Relaxed structures: R-3m NaRhO2(0001) on R-3c GaF3(01-12)

6 cells of NaRhO2(0001) on 2 of GaF3(01-12), with [1-100] along [01-1-1]; the film is strained by +3.5% and −3.4% in the plane and +0.4% along its normal. The learned potential PET-MAD placed the film on the substrate, for up to three pairs of terminations. DFT then relaxed up to 6 Å on each side of the interface, with the rest of the substrate held and the rest of the film rigid, and the same atoms of each slab alone.

The interface (72 F, 24 Ga, 24 Na, 48 O and 24 Rh atoms), relaxed in r2SCAN+rVV10:
192
Lattice="0 5.2051 0 -9.6583 0 0 0 0 56" pbc="T T F"
F -7.863 4.509 6.52
F -3.034 4.509 6.52
F -6.17 2.786 7.737
F -1.341 2.786 7.737
F -5.623 0.238 7.795
F -0.794 0.238 7.795
Ga -7.199 4.38 8.129
Ga -2.37 4.38 8.129
Ga -4.832 1.753 8.467
Ga -0.003 1.753 8.467
F -8.097 0.807 8.733
F -3.268 0.807 8.733
F -8.685 3.287 8.744
F -3.856 3.287 8.744
F -6.631 4.224 9.993
F -1.802 4.224 9.993
F -5.55 1.61 10.152
F -0.721 1.61 10.152
F -8.141 2.462 11.358
F -3.312 2.462 11.358
F -8.768 5.069 11.353
F -3.938 5.069 11.353
Ga -7.233 4.059 11.798
Ga -2.404 4.059 11.798
Ga -9.652 1.45 11.875
Ga -4.822 1.45 11.875
F -6.365 0.453 12.316
F -1.536 0.453 12.316
F -5.708 3.056 12.316
F -0.879 3.056 12.316
F -9.001 1.268 13.601
F -4.172 1.268 13.601
F -7.901 3.871 13.601
F -3.072 3.871 13.601
F -6.365 2.083 14.886
F -1.536 2.083 14.886
F -5.708 4.686 14.886
F -0.879 4.686 14.886
Ga -4.829 1.087 15.366
Ga 0 1.087 15.366
Ga -7.244 3.69 15.366
Ga -2.415 3.69 15.366
F -8.122 0.091 15.847
F -3.293 0.091 15.847
F -8.78 2.693 15.847
F -3.95 2.693 15.847
F -5.487 0.906 17.132
F -0.657 0.906 17.132
F -6.586 3.508 17.132
F -1.757 3.508 17.132
F -8.122 1.721 18.417
F -3.293 1.721 18.417
F -8.78 4.324 18.417
F -3.95 4.324 18.417
Ga -4.829 0.725 18.898
Ga 0 0.725 18.898
Ga -7.244 3.327 18.898
Ga -2.415 3.327 18.898
F -5.708 2.331 19.379
F -0.879 2.331 19.379
F -6.365 4.934 19.379
F -1.536 4.934 19.379
F -9.001 0.543 20.664
F -4.172 0.543 20.664
F -7.901 3.146 20.664
F -3.072 3.146 20.664
F -6.365 1.359 21.949
F -1.536 1.359 21.949
F -5.708 3.961 21.949
F -0.879 3.961 21.949
Ga -0.008 0.359 22.449
Ga -7.246 2.966 22.387
Ga -2.417 2.965 22.401
Ga -4.835 0.359 22.456
F -3.925 1.947 22.938
F -8.761 1.958 22.913
F -8.137 4.55 22.925
F -3.311 4.545 22.933
F -6.494 2.812 24.122
F -0.667 0.179 24.247
F -1.72 2.794 24.167
F -5.448 0.207 24.277
F -8.169 1.022 25.398
F -8.864 3.527 25.52
F -3.38 1.054 25.736
F -3.982 3.602 25.676
Ga -7.263 2.605 25.771
Ga -2.371 2.639 25.883
Ga -9.657 0.003 26.04
Ga -4.923 0.006 26.123
F -6.495 4.141 26.501
F -5.956 1.579 26.613
F -0.974 1.577 26.594
F -1.547 4.178 26.622
F -8.832 5.107 27.654
F -4.507 5.062 27.899
Na -6.283 5.016 29.439
Na -9.544 5.007 29.63
Na -3.114 5.009 29.556
O -6.316 1.549 30.994
O -9.537 1.563 31.014
O -3.096 1.557 31.005
O -7.912 4.176 30.963
O -4.711 4.172 30.974
O -1.496 4.176 30.968
Rh -7.922 0.739 31.98
Rh -4.709 0.736 31.978
Rh -1.489 0.742 31.989
Rh -9.533 3.332 31.965
Rh -6.315 3.327 31.955
Rh -3.101 3.33 31.965
O -7.926 2.52 32.993
O -4.708 2.516 32.995
O -1.485 2.523 32.999
O -9.533 5.105 33.003
O -6.315 5.099 32.996
O -3.1 5.103 33.003
Na -9.534 1.664 34.51
Na -6.316 1.663 34.507
Na -3.098 1.664 34.51
Na -7.925 4.267 34.51
Na -4.707 4.266 34.51
Na -1.487 4.268 34.512
O -7.926 0.82 36.021
O -4.706 0.82 36.021
O -1.487 0.82 36.021
O -9.536 3.423 36.021
O -6.316 3.423 36.021
O -3.097 3.423 36.021
Rh -7.925 2.588 37.053
Rh -4.706 2.588 37.053
Rh -1.487 2.588 37.053
Rh -9.535 5.191 37.053
Rh -6.316 5.191 37.053
Rh -3.096 5.191 37.053
O -9.535 1.754 38.085
O -6.315 1.754 38.085
O -3.096 1.754 38.085
O -7.925 4.356 38.085
O -4.706 4.356 38.085
O -1.486 4.356 38.085
Na -7.925 0.853 39.59
Na -4.706 0.853 39.59
Na -1.487 0.853 39.59
Na -9.535 3.456 39.59
Na -6.316 3.456 39.59
Na -3.096 3.456 39.59
O -7.926 2.555 41.094
O -4.706 2.555 41.094
O -1.487 2.555 41.094
O -9.536 5.158 41.094
O -6.316 5.158 41.094
O -3.097 5.158 41.094
Rh -9.535 1.721 42.127
Rh -6.316 1.721 42.127
Rh -3.096 1.721 42.127
Rh -7.925 4.324 42.127
Rh -4.706 4.324 42.127
Rh -1.487 4.324 42.127
O -7.925 0.886 43.159
O -4.706 0.886 43.159
O -1.486 0.886 43.159
O -9.535 3.489 43.159
O -6.315 3.489 43.159
O -3.096 3.489 43.159
Na -9.531 0.036 44.645
Na -6.312 0.036 44.645
Na -3.093 0.036 44.645
Na -7.923 2.64 44.65
Na -4.704 2.64 44.65
Na -1.484 2.64 44.65
O -9.536 1.775 46.135
O -6.317 1.775 46.135
O -3.098 1.775 46.135
O -7.926 4.405 46.125
O -4.706 4.405 46.125
O -1.487 4.405 46.125
Rh -7.925 0.971 47.185
Rh -4.706 0.971 47.185
Rh -1.486 0.971 47.185
Rh -9.535 3.556 47.151
Rh -6.315 3.556 47.151
Rh -3.096 3.556 47.151
O -9.534 0.126 48.216
O -6.315 0.126 48.216
O -3.096 0.126 48.216
O -7.924 2.743 48.172
O -4.705 2.743 48.172
O -1.485 2.743 48.172
Na -7.921 4.486 49.509
Na -4.701 4.486 49.509
Na -1.482 4.486 49.509

The strained slab of R-3m NaRhO2(0001) alone (24 Na, 48 O and 24 Rh atoms), relaxed in r2SCAN+rVV10:
96
Lattice="0 5.2051 0 -9.6583 0 0 0 0 33.6" pbc="T T F"
Na -9.531 5.019 6.88
Na -6.312 5.019 6.88
Na -3.092 5.019 6.88
O -9.531 1.578 8.184
O -6.312 1.578 8.184
O -3.093 1.578 8.184
O -7.922 4.185 8.152
O -4.702 4.185 8.152
O -1.483 4.185 8.152
Rh -7.922 0.759 9.192
Rh -4.702 0.759 9.192
Rh -1.483 0.759 9.192
Rh -9.531 3.344 9.174
Rh -6.312 3.344 9.174
Rh -3.093 3.344 9.174
O -7.922 2.535 10.209
O -4.702 2.535 10.209
O -1.483 2.535 10.209
O -9.531 5.121 10.216
O -6.312 5.121 10.216
O -3.093 5.121 10.216
Na -9.531 1.68 11.722
Na -6.312 1.679 11.722
Na -3.092 1.679 11.722
Na -7.922 4.285 11.722
Na -4.703 4.286 11.722
Na -1.483 4.286 11.722
O -7.922 0.837 13.231
O -4.703 0.837 13.231
O -1.483 0.837 13.231
O -9.532 3.44 13.231
O -6.312 3.44 13.231
O -3.093 3.44 13.231
Rh -9.532 0.003 14.263
Rh -6.312 0.003 14.263
Rh -3.093 0.003 14.263
Rh -7.922 2.606 14.263
Rh -4.702 2.606 14.263
Rh -1.483 2.606 14.263
O -9.531 1.771 15.295
O -6.312 1.771 15.295
O -3.092 1.771 15.295
O -7.921 4.374 15.295
O -4.702 4.374 15.295
O -1.483 4.374 15.295
Na -7.922 0.871 16.799
Na -4.702 0.871 16.799
Na -1.483 0.871 16.799
Na -9.532 3.473 16.799
Na -6.312 3.473 16.799
Na -3.093 3.473 16.799
O -7.922 2.572 18.304
O -4.703 2.572 18.304
O -1.483 2.572 18.304
O -9.532 5.175 18.304
O -6.312 5.175 18.304
O -3.093 5.175 18.304
Rh -9.532 1.738 19.336
Rh -6.312 1.738 19.336
Rh -3.093 1.738 19.336
Rh -7.922 4.341 19.336
Rh -4.702 4.341 19.336
Rh -1.483 4.341 19.336
O -7.921 0.904 20.369
O -4.702 0.904 20.369
O -1.483 0.904 20.369
O -9.531 3.506 20.369
O -6.312 3.506 20.369
O -3.092 3.506 20.369
Na -9.528 0.054 21.855
Na -6.308 0.054 21.855
Na -3.089 0.054 21.855
Na -7.92 2.657 21.86
Na -4.7 2.657 21.86
Na -1.481 2.657 21.86
O -9.533 1.792 23.344
O -6.313 1.792 23.344
O -3.094 1.792 23.344
O -7.922 4.422 23.335
O -4.703 4.422 23.335
O -1.483 4.422 23.335
Rh -7.921 0.988 24.395
Rh -4.702 0.988 24.395
Rh -1.483 0.988 24.395
Rh -9.531 3.574 24.36
Rh -6.312 3.574 24.36
Rh -3.092 3.574 24.36
O -9.531 0.143 25.425
O -6.311 0.143 25.425
O -3.092 0.143 25.425
O -7.92 2.76 25.381
O -4.701 2.76 25.381
O -1.482 2.76 25.381
Na -7.917 4.503 26.719
Na -4.698 4.503 26.719
Na -1.478 4.503 26.719
